Relaxed structures: amorphous As24Se40S36

A learned potential made each cell by melting and quenching, and DFT then relaxed it at 0 K.

A cell of the glass, with its volume free (24 As, 36 S and 40 Se atoms), relaxed in r2SCAN+rVV10:
100
Lattice="14.2022 0 0 0 14.2022 0 0 0 14.2022" pbc="T T T"
As 0.887 1.362 0.032
S 1.504 4.869 0.105
Se 3.86 13.74 0.332
Se 12.319 3.53 0.599
Se 3.718 11.417 0.684
Se 14.135 12.194 1.098
S 8.693 2.857 1.199
S 11.072 10.527 1.243
S 2.349 0.553 1.574
As 8.904 9.846 1.587
Se 13.876 2.466 1.858
As 11.752 7.5 1.885
Se 6.903 13.75 2.358
Se 10.386 13.819 2.371
As 8.631 1.209 2.456
S 12.156 9.574 2.698
Se 3.882 3.92 2.795
S 13.352 6.117 2.854
S 0.849 7.229 2.948
Se 4.637 7.208 2.967
As 5.893 5.135 3.164
S 9.358 5.355 3.343
Se 9.951 7.448 3.489
S 6.123 8.698 3.665
S 8.588 10.672 3.665
As 8.66 12.865 3.951
S 14.04 13.696 4.166
As 2.08 4.421 4.411
As 1.832 12.632 4.446
Se 11.39 2.747 4.489
S 0.798 10.634 4.535
Se 8.238 1.687 4.82
S 2.422 9.363 4.896
As 5.931 0.902 5.045
As 0.977 7.638 5.2
Se 13.422 3.212 5.427
As 9.975 4.53 5.429
Se 6.032 12.703 5.364
Se 5.857 4.786 5.575
S 11.497 11.767 5.673
S 2.554 6.083 5.824
As 5.818 8.22 5.879
Se 2.421 2.573 6.027
Se 11.905 5.862 6.038
As 12.793 13.67 6.046
S 7.199 6.437 6.166
S 2.201 13.223 6.578
S 7.43 9.595 6.726
Se 10.757 7.737 6.883
S 9.033 13.606 7.375
Se 6.211 1.176 7.507
Se 10.307 11.771 7.522
S 13.14 2.384 7.626
Se 0.302 12.812 7.593
As 6.842 13.054 7.647
S 11.165 2.071 7.792
Se 3.486 3.378 7.94
Se 4.477 10.328 8.345
Se 0.718 9.738 8.391
S 9.301 5.129 8.804
S 1.721 4.341 8.95
As 6.769 9.807 8.893
As 10.932 6.711 9.031
Se 1.085 7.502 8.96
Se 12.756 10.002 9.305
As 4.561 6.621 9.435
As 10.559 3.425 9.586
Se 3.447 0.301 9.698
Se 6.731 7.587 9.876
Se 12.37 13.717 9.858
S 8.804 2.078 10.013
Se 9.804 8.582 10.088
S 3.955 11.123 10.345
S 5.189 4.615 10.35
S 4.757 12.988 10.601
Se 0.404 1.684 10.658
S 1.58 3.648 10.832
As 13.334 11.738 10.904
S 1.682 7.356 11.088
S 3.688 7.824 11.158
As 10.323 13.449 11.153
S 1.823 0.176 11.292
Se 13.008 5.306 11.611
As 8.877 2.347 12.296
Se 10.811 5.673 12.312
As 10.667 8.113 12.297
Se 11.332 11.535 12.262
As 4.49 4.791 12.532
Se 7.001 0.905 12.582
Se 7.411 9.574 12.724
Se 10.747 0.922 12.827
S 3.955 2.638 12.921
S 2.48 10.715 13.235
S 8.628 7.882 13.349
S 6.483 4.475 13.647
S 13.674 13.773 13.818
Se 13.787 5.526 13.984
Se 0.443 10.297 14.067
Se 8.206 11.43 14.091
As 5.853 2.382 14.192

A cell of the glass, with its volume free (24 As, 36 S and 40 Se atoms), relaxed in r2SCAN+rVV10:
100
Lattice="14.211 0 0 0 14.211 0 0 0 14.211" pbc="T T T"
As 2.367 2.121 0.108
Se 10.97 6.24 0.41
S 0.532 8.952 0.36
S 3.192 12.793 0.371
Se 0.257 3.087 0.747
As 10.272 9.921 0.726
Se 2.969 5.651 0.858
Se 12.311 13.018 1.349
S 6.382 6.659 1.473
Se 2.573 0.255 1.647
Se 3.687 3.509 1.588
As 6.876 10.488 1.789
Se 8.675 0.165 1.874
As 11.047 0.785 1.982
S 8.166 5.861 2.046
S 0.371 10.117 1.99
S 3.678 8.723 2.106
Se 12.16 6.901 2.311
S 9.039 10.774 2.443
As 7.296 3.974 3.026
As 3.507 6.704 3.009
Se 6.341 12.473 3.102
Se 12.622 4.841 3.351
As 1.972 9.535 3.579
Se 9.416 3.053 3.738
As 12.331 12.366 3.689
S 0.258 1.014 3.772
S 4.195 12.219 3.78
Se 1.358 7.27 4.069
Se 11.003 0.066 4.325
As 10.55 5.071 4.539
Se 0.314 13.12 4.477
S 6.587 1.451 4.754
Se 6.719 5.423 4.884
Se 4.431 1.187 5.12
Se 13.442 2.238 5.302
Se 14.039 10.049 5.328
S 4.275 13.203 5.54
Se 1.018 3.862 5.741
As 11.249 8.889 5.757
S 4.1 8.134 5.869
Se 4.814 4.475 5.962
As 7.751 2.4 6.547
S 10.985 4.186 6.563
Se 9.345 7.504 6.646
Se 12.797 7.346 6.722
S 1.424 10.313 6.837
S 5.76 10.701 6.764
S 8.979 0.532 6.974
As 2.212 8.205 7.172
Se 11.529 12.218 7.254
S 10.551 10.275 7.434
Se 1.42 0.544 7.552
As 5.402 8.637 7.654
S 0.813 4.672 7.757
As 10.951 6.135 7.757
S 5.06 5.401 7.87
Se 7.414 11.488 7.907
S 6.226 1.968 8.24
S 10.169 1.324 8.416
S 3.327 0.214 8.543
Se 13.304 12.112 8.817
S 2.292 3.979 9
S 3.535 8.862 8.956
Se 3.493 12.236 9.065
Se 14.079 1.311 9.179
As 6.221 3.899 9.287
Se 8.515 4.64 9.268
Se 13.981 9.171 9.602
Se 6.553 12.7 9.839
As 8.933 1.011 10.323
S 14.058 7.1 10.365
S 8.692 12.945 10.398
As 1.446 2.506 10.515
Se 5.986 6.99 10.564
S 12.22 11.971 10.741
S 10.945 8.666 10.92
As 8.352 6.384 10.977
As 11.842 6.637 11.019
S 5.003 3.244 11.235
S 3.516 12.401 11.237
S 14.113 3.899 11.428
S 10.862 1.02 11.479
As 12.778 9.926 11.558
Se 1.415 13.123 11.562
Se 5.38 1.28 12.079
As 8.222 10.52 12.525
S 5.549 7.575 12.616
Se 8.064 5 12.883
Se 13.375 2.516 12.978
Se 12.861 6.463 13.187
Se 2.026 9.931 13.178
S 10.096 11.555 13.333
Se 10.113 1.872 13.388
As 8.337 0.207 13.719
As 5.8 5.576 13.711
As 1.183 12.112 13.724
S 8.624 8.748 13.901
Se 6.546 11.66 13.857
S 6.493 1.59 13.97

A cell of the glass, with its volume free (24 As, 36 S and 40 Se atoms), relaxed in r2SCAN+rVV10:
100
Lattice="14.2228 0 0 0 14.2228 0 0 0 14.2228" pbc="T T T"
Se 0.664 0.572 0.023
S 12.647 11.565 0.086
S 0.386 6.681 0.152
S 1.885 5.339 0.264
As 10.516 12.156 0.605
Se 12.666 9.454 0.714
Se 9.707 3.443 0.839
S 5.458 6.216 0.871
Se 4.722 11.237 0.974
Se 10.538 5.607 1.161
Se 7.687 9.344 1.202
S 4.337 7.855 1.257
Se 7.605 3.492 1.935
Se 1.446 3.797 1.88
Se 1.688 9.798 1.955
S 3.862 0.045 2.636
S 13.784 9.482 2.595
S 2.061 13.365 2.565
Se 10.575 12.571 2.973
Se 3.309 4.076 3.176
Se 12.752 1.331 3.319
As 12.881 13.103 3.423
Se 2.325 11.343 3.568
As 8.353 4.682 3.891
As 9.232 9.363 3.922
S 0.967 6.632 3.976
Se 11.26 8.17 3.974
Se 13.305 5.382 4.079
Se 0.601 1.622 4.34
S 6.188 9.438 4.336
S 4.039 0.782 4.581
S 7.58 7.98 4.623
S 9.917 3.258 4.711
Se 8.972 1.278 4.903
Se 6.332 3.93 5.01
Se 2.546 5.59 4.984
S 6.41 12.782 5.243
Se 11.91 6.46 5.581
S 12.584 12.817 5.641
Se 9.096 10.953 5.783
Se 4.267 13.222 5.812
Se 0.562 9.851 6.113
As 6.752 10.761 6.178
As 0.506 12.292 6.225
S 6.028 5.607 6.418
As 0.24 2.654 6.553
S 12.411 1.894 7.088
As 8.612 1.656 7.263
S 1.454 0.969 7.573
S 4.84 8.306 7.711
Se 6.252 1.445 7.819
S 11.758 9.939 7.847
Se 11.672 3.801 7.946
Se 9.381 6.197 7.866
S 9.003 13.744 7.945
As 7.44 4.721 7.96
Se 2.818 7.502 7.968
S 8.648 8.217 8.203
Se 3.351 3.977 8.318
As 13.969 9.963 8.379
S 0.068 12.225 8.46
As 6.934 13.592 8.887
S 1.108 1.496 9.522
S 0.677 5.663 9.481
Se 5.326 9.501 9.562
Se 8.783 10.998 9.593
As 2.923 5.845 9.756
As 3.083 10.322 9.816
As 11.18 10.732 9.886
As 3.224 2.271 10.029
S 8.954 3.179 10.028
S 12.325 3.873 10.034
Se 6.448 5.623 9.954
As 8.646 8.672 10.449
Se 3.553 12.636 10.381
S 11.084 0.684 10.498
Se 14.018 7.177 10.811
S 7.142 0.308 10.958
S 10.85 8.767 10.994
As 10.758 2.78 11.292
As 1.411 12.982 11.396
As 7.851 4.443 11.56
S 2.517 3.461 11.844
S 9.544 5.97 11.887
Se 2.853 9.507 12.047
S 6.602 11.287 12.11
Se 0.853 10.712 12.199
As 8.222 12.932 12.181
As 12.332 14.15 12.199
Se 13.692 1.877 12.707
Se 13.206 6.093 12.736
Se 4.402 3.431 12.99
Se 5.173 5.688 12.951
S 2.426 14.117 13.093
As 5.419 12.742 13.406
S 9.133 8.718 13.88
As 8.759 6.493 13.964
Se 10.807 0.222 14.075
As 5.606 9.291 14.174
S 7.371 13.662 14.184

A cell of the glass, with its volume free (24 As, 36 S and 40 Se atoms), relaxed in r2SCAN+rVV10:
100
Lattice="14.1643 0 0 0 14.1643 0 0 0 14.1643" pbc="T T T"
Se 1.931 12.43 0.075
Se 13.321 3.872 0.388
As 1.685 10.133 0.713
Se 7.077 13.835 0.759
Se 10.488 6.511 1.039
Se 6.836 5.303 1.223
Se 8.89 8.2 1.227
Se 3.801 0.997 1.277
As 8.922 12.227 1.305
Se 11.536 3.321 1.798
Se 10.565 9.717 1.894
S 13.964 10.427 1.958
As 1.858 2.069 2.301
Se 13.689 6.697 2.472
As 5.857 12.789 2.539
Se 3.193 10.309 2.573
Se 7.407 10.923 2.66
S 9.96 13.509 2.886
Se 8.352 4.749 3.01
As 8.354 0.963 3.297
As 11.399 6.56 3.316
Se 2.382 8.239 3.285
As 14.143 8.802 3.521
Se 1.562 0.071 3.595
Se 2.954 3.719 3.711
Se 6.217 7.865 3.73
As 12.241 1.967 3.753
Se 5.003 5.855 3.88
S 10.931 8.729 3.861
S 6.699 13.987 4.308
S 13.705 3.5 4.521
As 6.617 4.11 4.591
Se 3.626 14.004 4.795
S 13.111 12.146 5.019
Se 10.5 3.042 5.07
S 5.272 9.173 5.227
S 9.056 1.433 5.44
Se 9.737 12.102 5.844
As 2.563 2.727 5.892
As 1.054 6.41 5.948
S 11.661 13.203 5.984
S 7.696 5.349 6.177
S 13.796 10.65 6.271
Se 12.963 6.655 6.435
As 7.049 9.571 6.575
As 13.344 3.35 6.773
S 14.128 1.202 6.942
S 4.463 3.194 6.962
As 2.826 11.432 7.047
S 6.149 11.637 7.069
Se 3.267 13.843 7.099
S 1.316 4.281 7.164
As 4.689 5.452 7.475
S 9.695 7.648 7.528
Se 11.051 9.384 7.598
Se 1.996 7.704 7.735
S 0.659 11.467 7.828
S 9.749 11.158 7.852
S 6.829 4.862 7.983
S 6.163 8.37 8.325
Se 10.676 0.59 8.78
As 13.942 8.023 8.791
S 3.418 10.872 9.127
As 14.045 0.716 9.171
As 5.675 11.337 9.257
S 9.428 7.036 9.444
Se 5.653 13.752 9.506
S 12.214 1.948 9.648
Se 3.692 5.559 9.7
S 13.301 6.061 9.702
S 9.312 3.599 9.778
Se 8.908 1.479 10.113
As 7.288 7.557 10.134
S 1.206 2.277 10.208
Se 5.734 2.704 10.721
S 12.624 11.749 10.754
S 0.599 8.68 10.935
As 9.884 10.208 10.964
S 5.236 4.798 11.083
Se 10.44 4.291 11.589
Se 7.74 9.362 11.667
As 13.739 6.886 11.796
Se 4.153 8.649 11.818
S 9.287 12.259 11.754
Se 6.105 13.813 11.848
As 11.348 13.267 11.888
Se 2.538 11.884 12.028
As 4.292 1.278 12.079
Se 0.875 1.315 12.206
S 4.456 10.81 12.327
Se 1.438 5.351 12.401
S 8.92 5.588 12.444
S 11.101 9.265 12.645
As 12.927 10.626 12.731
Se 12.977 2.141 12.92
Se 7.545 4.149 13.526
Se 4.151 7.277 13.721
S 12.094 12.446 13.873
S 4.75 2.39 14.005
S 2.082 6.581 14.122

A cell of the glass, with its volume free (24 As, 36 S and 40 Se atoms), relaxed in r2SCAN+rVV10:
100
Lattice="14.2388 0 0 0 14.2388 0 0 0 14.2388" pbc="T T T"
Se 6.33 4.263 0.337
S 1.104 0.767 0.437
Se 3.274 1.34 0.819
S 5.596 6.268 0.842
Se 4.317 13.489 1.113
As 3.325 5.978 1.19
Se 11.017 1.868 1.433
S 10.348 5.363 1.368
Se 0.901 9.205 1.512
As 2.012 11.382 1.501
S 5.715 9.719 1.601
As 7.928 10.014 1.654
S 13.696 6.056 2.21
Se 12.244 13.181 2.195
Se 9.701 3.545 2.422
Se 13.051 9.947 2.405
Se 11.614 6.689 2.621
S 7.179 0.601 3.098
Se 1.545 3.457 3.166
Se 3.558 4.645 3.238
S 8.647 8.445 3.183
As 12.285 1.071 3.334
As 13.976 11.985 3.368
S 4.277 7.808 3.668
Se 3.171 11.195 3.709
As 5.188 9.843 3.976
As 9.033 13.397 4.011
Se 6.765 2.422 4.125
Se 10.485 11.13 4.144
As 0.321 5.267 4.192
As 4.123 14.214 4.316
Se 1.068 8.666 4.833
S 8.964 9.711 4.768
Se 12.415 4.248 4.855
Se 10.56 0.721 4.991
Se 1.816 0.262 5.05
Se 4.746 2.102 5.35
As 3.256 7.691 5.705
Se 13.39 12.182 5.68
Se 9.5 6.094 5.808
S 5.962 5.456 5.9
S 8.202 12.644 6.003
S 4.924 12.894 6.047
As 7.366 7.299 6.183
S 12.091 8.869 6.373
As 1.497 12.483 6.35
S 4.29 9.441 6.502
S 12.921 2.96 6.569
S 6.668 13.825 6.611
Se 14.179 8.348 6.894
Se 10.929 7.198 7.3
S 2.072 2.741 7.63
S 1.443 4.665 7.639
Se 5.628 4.714 7.948
Se 9.693 1.113 8
As 13.417 4.51 8.153
S 8.528 2.955 8.302
S 7.673 7.259 8.391
Se 0.967 13.65 8.39
Se 4.166 6.302 8.809
As 4.999 1.486 8.939
As 5.767 8.146 9.197
Se 12 11.919 9.155
S 9.649 4.351 9.285
As 0.133 11.607 9.342
Se 2.865 2.318 9.701
S 4.55 13.595 9.732
Se 13.531 2.799 9.835
Se 12.962 8.54 9.934
S 2.74 9.367 9.904
S 6.436 12.842 9.921
Se 9.468 14.096 9.986
Se 0.382 6.934 10.399
As 11.823 13.968 10.376
S 6.299 2.174 10.652
As 11.039 7.443 10.934
S 4.232 10.254 10.966
Se 9.736 9.462 11.066
S 6.502 7.522 11.269
Se 9.269 4.18 11.456
S 0.499 12.37 11.519
As 12.566 4.083 11.67
As 1.526 8.606 11.71
S 7.053 13.24 11.836
S 10.785 2.743 12.169
S 3.201 7.237 12.349
Se 4.955 1.807 12.411
As 5.007 8.634 12.521
S 13.186 11.603 12.569
Se 0.625 1.539 12.713
As 4.803 4.198 12.719
Se 11.596 13.192 12.69
Se 6.391 11.569 13.129
S 14.051 3.595 13.246
As 4.13 12.482 13.165
Se 11.614 7.539 13.274
As 10.255 9.549 13.424
S 3.033 10.626 13.902
S 2.912 4.277 13.999
S 8.291 8.644 14.141

A cell of the glass, with its volume free (24 As, 36 S and 40 Se atoms), relaxed in r2SCAN+rVV10:
100
Lattice="14.2921 0 0 0 14.2921 0 0 0 14.2921" pbc="T T T"
Se 1.885 0.469 0.29
S 13.658 2.783 0.454
S 7.162 8.744 0.459
Se 7.929 13.114 0.536
Se 5.511 1.19 0.576
As 8.207 3.162 0.65
S 2.774 12.807 0.707
S 10.276 4.105 0.787
As 4.992 9.112 1.027
S 10.033 13.075 1.169
As 3.418 1.809 1.656
Se 11.56 8.147 1.669
S 10.237 11.06 1.789
As 12.507 10.784 2.049
S 13.058 13.148 2.14
As 6.785 0.153 2.335
Se 5.44 11.12 2.322
Se 7.997 8.336 2.461
Se 8.557 1.77 2.582
S 7.989 6.143 2.772
Se 13.445 7.331 2.815
As 2.175 12.918 2.848
Se 4.48 5.171 3.022
S 12.97 5.222 2.971
S 12.586 2.1 3.173
Se 3.274 7.141 3.287
S 3.486 0.488 3.453
Se 0.478 1.868 3.51
Se 3.512 11.055 3.654
Se 6.451 5.577 4.248
As 12.302 13.081 4.229
S 11.544 0.935 4.463
Se 11.57 5.768 4.692
As 1.704 6.603 5.048
As 8.01 11.427 4.959
Se 1.132 3.451 5.096
Se 10.029 8.68 5.223
S 1.358 8.842 5.291
Se 8.727 13.719 5.313
Se 10.304 3.975 5.351
Se 6.504 2.194 5.68
Se 14.126 13.73 5.71
Se 5.253 13.111 5.963
S 9.729 10.614 6.215
As 0.816 11.62 6.161
As 13.697 8.438 6.398
S 6.353 11.313 6.548
As 8.616 7.101 6.579
As 7.03 0.161 6.895
S 13.228 10.596 6.921
Se 3.072 6.195 6.973
Se 11.838 3.291 7.089
S 3.39 1.456 7.236
Se 1.456 2.456 7.214
Se 5.08 2.952 7.377
S 7.291 8.457 7.744
Se 10.584 6.983 7.996
S 1.84 12.533 7.988
S 11.666 0.028 8.072
As 0.943 5.801 8.094
S 0.221 7.937 8.464
S 10.599 3.148 8.808
Se 7.576 4.602 8.974
Se 9.968 0.906 9.104
S 13.322 0.322 9.25
As 8.857 9.254 9.252
As 1.616 10.867 9.493
S 3.877 10.524 9.572
S 5.979 5.734 9.802
Se 9.612 5.942 9.922
S 3.925 8.539 10.033
S 1.833 5.586 10.148
Se 3.455 0.288 10.225
As 13.15 12.604 10.294
S 7.632 10.739 10.471
As 5.626 1.32 10.619
S 9.102 12.176 10.566
S 8.521 7.599 10.861
Se 11.639 9.727 11.025
As 0.035 6.364 11.367
Se 1.032 12.379 11.358
Se 9.383 3.23 11.684
Se 4.411 3.141 11.831
As 5.3 8.4 11.871
S 5.968 13.736 11.854
Se 11.748 3.032 11.963
As 5.956 4.968 12.025
S 0.66 8.438 11.967
S 3.964 13.247 11.953
Se 11.803 13.377 12.127
As 10.418 11.417 12.304
S 11.462 8.211 12.595
S 4.381 6.461 12.69
Se 0.599 3.352 13.015
Se 8.528 1.538 13.066
Se 4.264 10.091 13.236
S 0.901 5.515 13.295
As 13.41 8.378 13.846
As 11.47 2.342 14.248
Se 13.543 10.765 14.154
